Relaxed surfaces of Zr2O2P (P-3m1)

Miller indices refer to the conventional cell with roughly a = 3.6 Å, c = 6.1 Å. A slab's termination, or an adsorbate's site, needn't be the most stable one. Unless it was free, the lattice is the bulk crystal's, which may come from another functional.

A (01-11) slab (16 O, 8 P and 16 Zr atoms), relaxed in r2SCAN:
40
Lattice="3.6284 0 0 0 13.9878 0 0 0 25.0472" pbc="T T F"
O 0 5.39 7.618
O 1.814 12.384 7.618
P 1.814 1.435 8.14
P 0 8.429 8.14
Zr 1.814 6.374 8.213
Zr 0 13.368 8.213
Zr 0 3.437 8.658
Zr 1.814 10.43 8.658
O 1.814 4.368 9.082
O 0 11.362 9.082
O 1.814 6.664 10.196
O 0 13.658 10.196
Zr 1.814 0.873 10.98
Zr 0 7.867 10.98
P 0 2.764 11.141
P 1.814 9.758 11.141
Zr 1.814 4.715 11.306
Zr 0 11.709 11.306
O 0 5.878 11.926
O 1.814 12.872 11.926
O 1.814 1.181 13.121
O 0 8.175 13.121
Zr 0 2.344 13.741
Zr 1.814 9.338 13.741
P 1.814 4.295 13.906
P 0 11.289 13.906
Zr 0 6.185 14.067
Zr 1.814 13.179 14.067
O 0 0.395 14.851
O 1.814 7.389 14.851
O 0 2.691 15.965
O 1.814 9.685 15.965
Zr 1.814 3.622 16.389
Zr 0 10.616 16.389
Zr 0 0.685 16.834
Zr 1.814 7.678 16.834
P 0 5.623 16.907
P 1.814 12.617 16.907
O 1.814 1.669 17.429
O 0 8.663 17.429

A (01-13) slab (24 O, 12 P and 24 Zr atoms), relaxed in r2SCAN:
60
Lattice="3.6284 0 0 0 22.619 0 0 0 25.3372" pbc="T T F"
O 1.814 11.048 7.539
O 0 22.357 7.539
Zr 0 9.942 7.865
Zr 1.814 21.252 7.865
P 1.814 7.951 8.136
P 0 19.26 8.136
O 1.814 5.088 9.078
Zr 0 6.172 9.145
O 0 16.398 9.078
Zr 1.814 17.482 9.145
O 1.814 2.197 9.254
O 0 13.506 9.254
Zr 0 0.833 9.44
Zr 1.814 12.142 9.44
P 0 10.484 10.248
P 1.814 21.793 10.248
Zr 1.814 3.606 10.686
Zr 0 14.916 10.686
O 0 4.746 10.841
O 0 7.321 10.785
O 1.814 16.056 10.841
O 1.814 18.63 10.785
Zr 1.814 8.764 10.856
Zr 0 20.073 10.856
P 0 1.854 11.915
P 1.814 13.163 11.915
O 1.814 7.414 12.612
O 0 18.724 12.612
Zr 0 6.216 12.68
O 1.814 10.087 12.726
Zr 0 11.285 12.657
Zr 1.814 17.525 12.68
O 0 21.396 12.726
Zr 1.814 22.595 12.657
P 1.814 4.338 13.422
P 0 15.648 13.422
O 1.814 1.445 14.496
Zr 1.814 8.737 14.481
O 0 12.755 14.496
Zr 0 20.047 14.481
O 0 10.181 14.552
O 1.814 21.49 14.552
Zr 0 2.586 14.651
Zr 1.814 13.895 14.651
P 0 7.018 15.09
P 1.814 18.327 15.09
Zr 1.814 5.359 15.897
Zr 0 16.668 15.897
O 0 3.995 16.083
O 1.814 15.304 16.083
Zr 1.814 0.019 16.192
Zr 0 11.329 16.192
O 0 1.103 16.26
O 1.814 12.413 16.26
P 1.814 9.551 17.202
P 0 20.86 17.202
Zr 0 7.559 17.472
Zr 1.814 18.868 17.472
O 1.814 6.453 17.798
O 0 17.763 17.798

A (01-12) slab (20 O, 10 P and 20 Zr atoms), relaxed in r2SCAN:
50
Lattice="3.6284 0 0 0 17.7241 0 0 0 24.7794" pbc="T T F"
O 0 7.516 7.645
O 0 16.378 7.645
P 0 4.443 7.808
Zr 1.814 6.426 7.817
P 0 13.305 7.808
Zr 1.814 15.288 7.817
O 0 1.471 8.217
O 0 10.333 8.217
Zr 1.814 2.527 8.52
Zr 1.814 11.389 8.52
Zr 0 8.577 9.52
Zr 0 17.439 9.52
O 1.814 1.005 10.015
O 1.814 9.867 10.015
O 1.814 3.498 10.308
P 1.814 6.752 10.256
O 1.814 12.36 10.308
P 1.814 15.614 10.256
Zr 0 4.875 10.6
Zr 0 13.737 10.6
Zr 1.814 2.021 11.91
Zr 1.814 10.883 11.91
O 0 3.165 12.127
O 0 12.027 12.127
P 0 0.051 12.39
P 0 8.913 12.39
O 0 5.8 12.652
O 0 14.662 12.652
Zr 1.814 6.944 12.869
Zr 1.814 15.806 12.869
Zr 0 4.09 14.179
Zr 0 12.952 14.179
P 1.814 2.213 14.524
O 1.814 5.467 14.472
P 1.814 11.075 14.524
O 1.814 14.329 14.472
O 1.814 7.96 14.765
O 1.814 16.822 14.765
Zr 0 0.387 15.26
Zr 0 9.249 15.26
Zr 1.814 6.437 16.26
Zr 1.814 15.299 16.26
O 0 7.494 16.563
O 0 16.356 16.563
Zr 1.814 2.539 16.962
P 0 4.522 16.971
Zr 1.814 11.401 16.962
P 0 13.384 16.971
O 0 1.449 17.135
O 0 10.311 17.135
